Relaxed surfaces of RaTl (Cmcm)

Miller indices refer to the conventional cell with roughly a = 5.0 Å, b = 13.1 Å, c = 5.2 Å. A slab's termination, or an adsorbate's site, needn't be the most stable one. Unless it was free, the lattice is the bulk crystal's, which may come from another functional.

A (150) slab (12 Ra and 12 Tl atoms, net moment 0.7 μB), relaxed in r2SCAN with the first 8 atoms held:
24
Lattice="5.3218 0 0 0 14.0818 0 0 0 29.7091" pbc="T T F"
Tl 1.33 8.151 12.771
Ra 3.991 10.743 13.188
Ra 1.33 4.59 14.115
Tl 3.991 7.183 14.533
Tl 1.33 12.427 15.176
Ra 3.991 0.938 15.594
Ra 1.33 8.867 16.521
Tl 3.991 11.46 16.938
Tl 1.33 13.756 8.348
Ra 3.991 2.149 8.389
Ra 1.33 10.229 9.33
Tl 3.991 12.645 9.77
Tl 1.33 3.81 10.363
Ra 3.991 6.385 10.813
Ra 1.33 0.377 11.884
Tl 3.991 2.924 12.14
Tl 1.33 2.604 17.569
Ra 3.991 5.152 17.825
Ra 1.33 13.225 18.896
Tl 3.991 1.719 19.346
Tl 1.33 6.966 19.939
Ra 3.991 9.382 20.38
Ra 1.33 3.38 21.32
Tl 3.991 5.855 21.361
